Relaxed structures from a DFT study of RuAl (Pm-3m); in uniaxial strain normal to (100)

They can include metastable forms, forms that only their symmetry keeps from distorting, and reference structures, such as a clean host or a free molecule. Many lattices were held, and may come from another functional.

The crystal (RuAl), relaxed in r2SCAN with its uniaxial tensile strain held at 1.2% and no other strain:
{"group": "P4/mmm", "cell": {"a": 2.981, "c": 3.017}, "sites": [["Al", "1d", 0.5, 0.5, 0.5], ["Ru", "1a", 0, 0, 0]]}

The crystal (RuAl), relaxed in r2SCAN with its uniaxial tensile strain held at 3% and no other strain:
{"group": "P4/mmm", "cell": {"a": 2.981, "c": 3.07}, "sites": [["Al", "1d", 0.5, 0.5, 0.5], ["Ru", "1a", 0, 0, 0]]}

The crystal (RuAl), relaxed in r2SCAN with its uniaxial tensile strain held at 6% and no other strain:
{"group": "P4/mmm", "cell": {"a": 2.981, "c": 3.16}, "sites": [["Al", "1d", 0.5, 0.5, 0.5], ["Ru", "1a", 0, 0, 0]]}

The crystal (RuAl), relaxed in r2SCAN with its uniaxial tensile strain held at 9% and no other strain:
{"group": "P4/mmm", "cell": {"a": 2.981, "c": 3.249}, "sites": [["Al", "1d", 0.5, 0.5, 0.5], ["Ru", "1a", 0, 0, 0]]}

The crystal (RuAl), relaxed in r2SCAN with its uniaxial tensile strain held at 12% and no other strain:
{"group": "P4/mmm", "cell": {"a": 2.981, "c": 3.339}, "sites": [["Al", "1d", 0.5, 0.5, 0.5], ["Ru", "1a", 0, 0, 0]]}

The crystal (RuAl), relaxed in r2SCAN with its uniaxial tensile strain held at 15% and no other strain:
{"group": "P4/mmm", "cell": {"a": 2.981, "c": 3.428}, "sites": [["Al", "1d", 0.5, 0.5, 0.5], ["Ru", "1a", 0, 0, 0]]}

The crystal (RuAl), relaxed in r2SCAN with its uniaxial tensile strain held at 18% and no other strain:
{"group": "P4/mmm", "cell": {"a": 2.981, "c": 3.518}, "sites": [["Al", "1d", 0.5, 0.5, 0.5], ["Ru", "1a", 0, 0, 0]]}

The crystal (RuAl), relaxed in r2SCAN with its uniaxial tensile strain held at 21% and no other strain:
{"group": "P4/mmm", "cell": {"a": 2.981, "c": 3.607}, "sites": [["Al", "1d", 0.5, 0.5, 0.5], ["Ru", "1a", 0, 0, 0]]}

The crystal (RuAl), relaxed in r2SCAN with its uniaxial tensile strain held at 24% and no other strain:
{"group": "P4/mmm", "cell": {"a": 2.981, "c": 3.696}, "sites": [["Al", "1d", 0.5, 0.5, 0.5], ["Ru", "1a", 0, 0, 0]]}

The crystal (RuAl), relaxed in r2SCAN with its uniaxial tensile strain held at 27% and no other strain:
{"group": "P4/mmm", "cell": {"a": 2.981, "c": 3.786}, "sites": [["Al", "1d", 0.5, 0.5, 0.5], ["Ru", "1a", 0, 0, 0]]}

The crystal (RuAl), relaxed in r2SCAN with its uniaxial tensile strain held at 30% and no other strain:
{"group": "P4/mmm", "cell": {"a": 2.981, "c": 3.875}, "sites": [["Al", "1d", 0.5, 0.5, 0.5], ["Ru", "1a", 0, 0, 0]]}

The crystal (RuAl), relaxed in PBEsol with its uniaxial tensile strain held at 1.2% and no other strain:
{"group": "P4/mmm", "cell": {"a": 2.977, "c": 3.013}, "sites": [["Al", "1d", 0.5, 0.5, 0.5], ["Ru", "1a", 0, 0, 0]]}

The crystal (RuAl), relaxed in PBEsol with its uniaxial tensile strain held at 3% and no other strain:
{"group": "P4/mmm", "cell": {"a": 2.977, "c": 3.066}, "sites": [["Al", "1d", 0.5, 0.5, 0.5], ["Ru", "1a", 0, 0, 0]]}

The crystal (RuAl), relaxed in PBEsol with its uniaxial tensile strain held at 6% and no other strain:
{"group": "P4/mmm", "cell": {"a": 2.977, "c": 3.156}, "sites": [["Al", "1d", 0.5, 0.5, 0.5], ["Ru", "1a", 0, 0, 0]]}

The crystal (RuAl), relaxed in PBEsol with its uniaxial tensile strain held at 9% and no other strain:
{"group": "P4/mmm", "cell": {"a": 2.977, "c": 3.245}, "sites": [["Al", "1d", 0.5, 0.5, 0.5], ["Ru", "1a", 0, 0, 0]]}

The crystal (RuAl), relaxed in PBEsol with its uniaxial tensile strain held at 12% and no other strain:
{"group": "P4/mmm", "cell": {"a": 2.977, "c": 3.334}, "sites": [["Al", "1d", 0.5, 0.5, 0.5], ["Ru", "1a", 0, 0, 0]]}

The crystal (RuAl), relaxed in PBEsol with its uniaxial tensile strain held at 15% and no other strain:
{"group": "P4/mmm", "cell": {"a": 2.977, "c": 3.423}, "sites": [["Al", "1d", 0.5, 0.5, 0.5], ["Ru", "1a", 0, 0, 0]]}

The crystal (RuAl), relaxed in PBEsol with its uniaxial tensile strain held at 18% and no other strain:
{"group": "P4/mmm", "cell": {"a": 2.977, "c": 3.513}, "sites": [["Al", "1d", 0.5, 0.5, 0.5], ["Ru", "1a", 0, 0, 0]]}

The crystal (RuAl), relaxed in PBEsol with its uniaxial tensile strain held at 21% and no other strain:
{"group": "P4/mmm", "cell": {"a": 2.977, "c": 3.602}, "sites": [["Al", "1d", 0.5, 0.5, 0.5], ["Ru", "1a", 0, 0, 0]]}

The crystal (RuAl), relaxed in PBEsol with its uniaxial tensile strain held at 24% and no other strain:
{"group": "P4/mmm", "cell": {"a": 2.977, "c": 3.691}, "sites": [["Al", "1d", 0.5, 0.5, 0.5], ["Ru", "1a", 0, 0, 0]]}

The crystal (RuAl), relaxed in PBEsol with its uniaxial tensile strain held at 27% and no other strain:
{"group": "P4/mmm", "cell": {"a": 2.977, "c": 3.781}, "sites": [["Al", "1d", 0.5, 0.5, 0.5], ["Ru", "1a", 0, 0, 0]]}

The crystal (RuAl), relaxed in PBEsol with its uniaxial tensile strain held at 30% and no other strain:
{"group": "P4/mmm", "cell": {"a": 2.977, "c": 3.87}, "sites": [["Al", "1d", 0.5, 0.5, 0.5], ["Ru", "1a", 0, 0, 0]]}

The crystal (RuAl), relaxed in PBEsol with its uniaxial tensile strain held at 33% and no other strain:
{"group": "P4/mmm", "cell": {"a": 2.977, "c": 3.959}, "sites": [["Al", "1d", 0.5, 0.5, 0.5], ["Ru", "1a", 0, 0, 0]]}

The crystal (RuAl), relaxed in PBEsol with its uniaxial tensile strain held at 36% and no other strain:
{"group": "P4/mmm", "cell": {"a": 2.977, "c": 4.049}, "sites": [["Al", "1d", 0.5, 0.5, 0.5], ["Ru", "1a", 0, 0, 0]]}

The crystal (RuAl), relaxed in PBEsol with its uniaxial tensile strain held at 39% and no other strain:
{"group": "P4/mmm", "cell": {"a": 2.977, "c": 4.138}, "sites": [["Al", "1d", 0.5, 0.5, 0.5], ["Ru", "1a", 0, 0, 0]]}

The crystal (RuAl), relaxed in PBEsol with its uniaxial tensile strain held at 42% and no other strain:
{"group": "P4/mmm", "cell": {"a": 2.977, "c": 4.227}, "sites": [["Al", "1d", 0.5, 0.5, 0.5], ["Ru", "1a", 0, 0, 0]]}

The crystal (RuAl), relaxed in PBEsol with its uniaxial tensile strain held at 45% and no other strain:
{"group": "P4/mmm", "cell": {"a": 2.977, "c": 4.316}, "sites": [["Al", "1d", 0.5, 0.5, 0.5], ["Ru", "1a", 0, 0, 0]]}

The crystal (RuAl), relaxed in PBEsol with its uniaxial tensile strain held at 48% and no other strain:
{"group": "P4/mmm", "cell": {"a": 2.977, "c": 4.406}, "sites": [["Al", "1d", 0.5, 0.5, 0.5], ["Ru", "1a", 0, 0, 0]]}

The crystal (RuAl), relaxed in PBEsol with its uniaxial tensile strain held at 51% and no other strain:
{"group": "P4/mmm", "cell": {"a": 2.977, "c": 4.495}, "sites": [["Al", "1d", 0.5, 0.5, 0.5], ["Ru", "1a", 0, 0, 0]]}

The crystal (RuAl), relaxed in PBEsol with its uniaxial tensile strain held at 54% and no other strain:
{"group": "P4/mmm", "cell": {"a": 2.977, "c": 4.584}, "sites": [["Al", "1d", 0.5, 0.5, 0.5], ["Ru", "1a", 0, 0, 0]]}

The crystal (RuAl), relaxed in PBEsol with its uniaxial tensile strain held at 57% and no other strain:
{"group": "P4/mmm", "cell": {"a": 2.977, "c": 4.674}, "sites": [["Al", "1d", 0.5, 0.5, 0.5], ["Ru", "1a", 0, 0, 0]]}

The crystal (RuAl), relaxed in PBEsol with its uniaxial tensile strain held at 60% and no other strain:
{"group": "P4/mmm", "cell": {"a": 2.977, "c": 4.763}, "sites": [["Al", "1d", 0.5, 0.5, 0.5], ["Ru", "1a", 0, 0, 0]]}

The crystal (RuAl), relaxed in PBEsol with its uniaxial tensile strain held at 63% and no other strain:
{"group": "P4/mmm", "cell": {"a": 2.977, "c": 4.852}, "sites": [["Al", "1d", 0.5, 0.5, 0.5], ["Ru", "1a", 0, 0, 0]]}

The crystal (RuAl), relaxed in RPBE with its uniaxial tensile strain held at 1.2% and no other strain:
{"group": "P4/mmm", "cell": {"a": 3.02, "c": 3.057}, "sites": [["Al", "1d", 0.5, 0.5, 0.5], ["Ru", "1a", 0, 0, 0]]}

The crystal (RuAl), relaxed in RPBE with its uniaxial tensile strain held at 3% and no other strain:
{"group": "P4/mmm", "cell": {"a": 3.02, "c": 3.111}, "sites": [["Al", "1d", 0.5, 0.5, 0.5], ["Ru", "1a", 0, 0, 0]]}

The crystal (RuAl), relaxed in RPBE with its uniaxial tensile strain held at 6% and no other strain:
{"group": "P4/mmm", "cell": {"a": 3.02, "c": 3.202}, "sites": [["Al", "1d", 0.5, 0.5, 0.5], ["Ru", "1a", 0, 0, 0]]}

The crystal (RuAl), relaxed in RPBE with its uniaxial tensile strain held at 9% and no other strain:
{"group": "P4/mmm", "cell": {"a": 3.02, "c": 3.292}, "sites": [["Al", "1d", 0.5, 0.5, 0.5], ["Ru", "1a", 0, 0, 0]]}

The crystal (RuAl), relaxed in RPBE with its uniaxial tensile strain held at 12% and no other strain:
{"group": "P4/mmm", "cell": {"a": 3.02, "c": 3.383}, "sites": [["Al", "1d", 0.5, 0.5, 0.5], ["Ru", "1a", 0, 0, 0]]}

The crystal (RuAl), relaxed in RPBE with its uniaxial tensile strain held at 15% and no other strain:
{"group": "P4/mmm", "cell": {"a": 3.02, "c": 3.473}, "sites": [["Al", "1d", 0.5, 0.5, 0.5], ["Ru", "1a", 0, 0, 0]]}

The crystal (RuAl), relaxed in RPBE with its uniaxial tensile strain held at 18% and no other strain:
{"group": "P4/mmm", "cell": {"a": 3.02, "c": 3.564}, "sites": [["Al", "1d", 0.5, 0.5, 0.5], ["Ru", "1a", 0, 0, 0]]}

The crystal (RuAl), relaxed in RPBE with its uniaxial tensile strain held at 21% and no other strain:
{"group": "P4/mmm", "cell": {"a": 3.02, "c": 3.655}, "sites": [["Al", "1d", 0.5, 0.5, 0.5], ["Ru", "1a", 0, 0, 0]]}

The crystal (RuAl), relaxed in RPBE with its uniaxial tensile strain held at 24% and no other strain:
{"group": "P4/mmm", "cell": {"a": 3.02, "c": 3.745}, "sites": [["Al", "1d", 0.5, 0.5, 0.5], ["Ru", "1a", 0, 0, 0]]}

The crystal (RuAl), relaxed in RPBE with its uniaxial tensile strain held at 27% and no other strain:
{"group": "P4/mmm", "cell": {"a": 3.02, "c": 3.836}, "sites": [["Al", "1d", 0.5, 0.5, 0.5], ["Ru", "1a", 0, 0, 0]]}

The crystal (RuAl), relaxed in RPBE with its uniaxial tensile strain held at 30% and no other strain:
{"group": "P4/mmm", "cell": {"a": 3.02, "c": 3.927}, "sites": [["Al", "1d", 0.5, 0.5, 0.5], ["Ru", "1a", 0, 0, 0]]}

The crystal (RuAl), relaxed in RPBE with its uniaxial tensile strain held at 33% and no other strain:
{"group": "P4/mmm", "cell": {"a": 3.02, "c": 4.017}, "sites": [["Al", "1d", 0.5, 0.5, 0.5], ["Ru", "1a", 0, 0, 0]]}

The crystal (RuAl), relaxed in RPBE with its uniaxial tensile strain held at 36% and no other strain:
{"group": "P4/mmm", "cell": {"a": 3.02, "c": 4.108}, "sites": [["Al", "1d", 0.5, 0.5, 0.5], ["Ru", "1a", 0, 0, 0]]}

The crystal (RuAl), relaxed in RPBE with its uniaxial tensile strain held at 39% and no other strain:
{"group": "P4/mmm", "cell": {"a": 3.02, "c": 4.198}, "sites": [["Al", "1d", 0.5, 0.5, 0.5], ["Ru", "1a", 0, 0, 0]]}

The crystal (RuAl), relaxed in RPBE with its uniaxial tensile strain held at 42% and no other strain:
{"group": "P4/mmm", "cell": {"a": 3.02, "c": 4.289}, "sites": [["Al", "1d", 0.5, 0.5, 0.5], ["Ru", "1a", 0, 0, 0]]}

The crystal (RuAl), relaxed in RPBE with its uniaxial tensile strain held at 45% and no other strain:
{"group": "P4/mmm", "cell": {"a": 3.02, "c": 4.38}, "sites": [["Al", "1d", 0.5, 0.5, 0.5], ["Ru", "1a", 0, 0, 0]]}

The crystal (RuAl), relaxed in RPBE with its uniaxial tensile strain held at 48% and no other strain:
{"group": "P4/mmm", "cell": {"a": 3.02, "c": 4.47}, "sites": [["Al", "1d", 0.5, 0.5, 0.5], ["Ru", "1a", 0, 0, 0]]}

The crystal (RuAl), relaxed in RPBE with its uniaxial tensile strain held at 51% and no other strain:
{"group": "P4/mmm", "cell": {"a": 3.02, "c": 4.561}, "sites": [["Al", "1d", 0.5, 0.5, 0.5], ["Ru", "1a", 0, 0, 0]]}

The crystal (RuAl), relaxed in RPBE with its uniaxial tensile strain held at 54% and no other strain:
{"group": "P4/mmm", "cell": {"a": 3.02, "c": 4.651}, "sites": [["Al", "1d", 0.5, 0.5, 0.5], ["Ru", "1a", 0, 0, 0]]}

The crystal (RuAl), relaxed in RPBE with its uniaxial tensile strain held at 57% and no other strain:
{"group": "P4/mmm", "cell": {"a": 3.02, "c": 4.742}, "sites": [["Al", "1d", 0.5, 0.5, 0.5], ["Ru", "1a", 0, 0, 0]]}

The crystal (RuAl), relaxed in RPBE with its uniaxial tensile strain held at 60% and no other strain:
{"group": "P4/mmm", "cell": {"a": 3.02, "c": 4.833}, "sites": [["Al", "1d", 0.5, 0.5, 0.5], ["Ru", "1a", 0, 0, 0]]}

The crystal (RuAl), relaxed in RPBE with its uniaxial tensile strain held at 63% and no other strain:
{"group": "P4/mmm", "cell": {"a": 3.02, "c": 4.923}, "sites": [["Al", "1d", 0.5, 0.5, 0.5], ["Ru", "1a", 0, 0, 0]]}
